Relaxed structures: I4/mmm TiAl3(112) on Pm-3m HoTl(110)

2 cells of TiAl3(112) on 3 of HoTl(110), with [11-1] along [1-10]; the film is strained by +4.4% and +3.7% in the plane and −1.1% along its normal. The learned potential PET-MAD placed the film on the substrate, for up to three pairs of terminations. DFT then relaxed up to 6 Å on each side of the interface, with the rest of the substrate held and the rest of the film rigid, and the same atoms of each slab alone.

The interface (36 Al, 15 Ho, 12 Ti and 15 Tl atoms), relaxed in r2SCAN+rVV10:
78
Lattice="0 5.2765 0 -11.1932 0 0 0 0 38.4" pbc="T T F"
Tl -9.335 2.643 6.837
Tl -5.604 2.643 6.837
Tl -1.873 2.643 6.837
Ho -7.469 0.007 6.942
Ho -3.738 0.007 6.942
Ho -0.007 0.007 6.942
Tl -9.331 0.008 9.632
Tl -5.6 0.008 9.632
Tl -1.869 0.008 9.632
Ho -7.464 2.643 9.639
Ho -3.733 2.643 9.639
Ho -0.002 2.643 9.639
Ho -7.462 0 12.306
Ho -3.731 0 12.306
Ho 0 0 12.306
Tl -9.328 2.638 12.306
Tl -5.597 2.638 12.306
Tl -1.865 2.638 12.306
Tl -9.364 0.225 14.893
Tl -5.588 0.218 14.901
Tl -1.886 0.258 14.976
Ho -7.473 2.863 14.958
Ho -3.722 2.9 15.039
Ho -0.031 2.903 15.009
Ho -7.526 0.485 17.555
Tl -9.289 3.177 17.628
Ho -3.848 0.549 17.696
Ho -11.177 0.575 17.678
Tl -5.767 3.177 17.656
Tl -1.899 3.124 17.812
Al -9.079 1.552 20.127
Al -6.144 1.557 20.149
Ti -10.431 4.176 20.195
Ti -4.804 4.202 20.215
Al -7.618 4.307 20.197
Al -2.025 4.59 20.208
Al -0.645 1.734 20.331
Al -3.414 1.737 20.371
Al -9.037 0.107 22.443
Ti -7.622 2.728 22.407
Al -6.212 0.113 22.455
Al -3.45 0.104 22.517
Al -0.609 0.104 22.503
Al -10.399 2.769 22.484
Al -4.848 2.773 22.497
Ti -2.026 2.802 22.459
Ti -10.424 1.233 24.721
Al -7.63 1.237 24.721
Ti -4.828 1.233 24.721
Al -2.033 1.237 24.721
Al -9.009 3.874 24.723
Al -6.238 3.871 24.722
Al -3.412 3.874 24.723
Al -0.641 3.871 24.722
Al -9.036 2.368 26.978
Al -6.21 2.37 26.98
Al -3.439 2.368 26.978
Al -0.614 2.37 26.98
Al -10.428 5.01 26.977
Ti -7.626 5.006 26.977
Al -4.832 5.01 26.977
Ti -2.029 5.006 26.977
Al -9.001 0.858 29.224
Al -6.244 0.858 29.226
Al -3.404 0.858 29.224
Al -0.647 0.858 29.226
Al -7.623 3.504 29.178
Al -2.026 3.504 29.178
Ti -10.42 3.474 29.305
Ti -4.823 3.474 29.305
Ti -7.623 2.041 31.406
Ti -2.026 2.041 31.406
Al -10.417 1.723 31.503
Al -4.82 1.723 31.503
Al -8.964 4.596 31.464
Al -6.279 4.596 31.465
Al -3.368 4.596 31.464
Al -0.683 4.596 31.465

The strained slab of I4/mmm TiAl3(112) alone (36 Al and 12 Ti atoms), relaxed in r2SCAN+rVV10:
48
Lattice="0 5.2765 0 -11.1932 0 0 0 0 25.6" pbc="T T F"
Al -7.666 4.607 7.112
Al -2.069 4.607 7.112
Al -9.133 1.723 7.175
Al -6.199 1.724 7.175
Al -3.536 1.723 7.175
Al -0.603 1.724 7.175
Ti -10.464 4.318 7.253
Ti -4.868 4.318 7.253
Ti -7.667 2.852 9.326
Ti -2.07 2.852 9.326
Al -9.09 0.195 9.425
Al -6.244 0.195 9.425
Al -3.494 0.195 9.425
Al -0.647 0.195 9.425
Al -10.464 2.817 9.46
Al -4.868 2.817 9.46
Ti -10.465 1.312 11.671
Al -7.671 1.316 11.67
Ti -4.868 1.312 11.671
Al -2.074 1.316 11.67
Al -9.049 3.953 11.673
Al -6.278 3.951 11.672
Al -3.453 3.953 11.673
Al -0.682 3.951 11.672
Al -9.077 2.447 13.928
Al -6.251 2.45 13.929
Al -3.48 2.447 13.928
Al -0.654 2.45 13.929
Al -10.469 5.089 13.927
Ti -7.667 5.085 13.927
Al -4.872 5.089 13.927
Ti -2.07 5.085 13.927
Al -7.663 3.583 16.128
Al -2.067 3.583 16.128
Al -9.042 0.937 16.174
Al -6.285 0.937 16.175
Al -3.445 0.937 16.174
Al -0.688 0.937 16.175
Ti -10.461 3.554 16.254
Ti -4.864 3.554 16.254
Ti -7.663 2.12 18.356
Ti -2.067 2.12 18.356
Al -9.005 4.676 18.414
Al -6.32 4.676 18.415
Al -3.408 4.676 18.414
Al -0.723 4.676 18.415
Al -10.457 1.802 18.453
Al -4.861 1.802 18.453
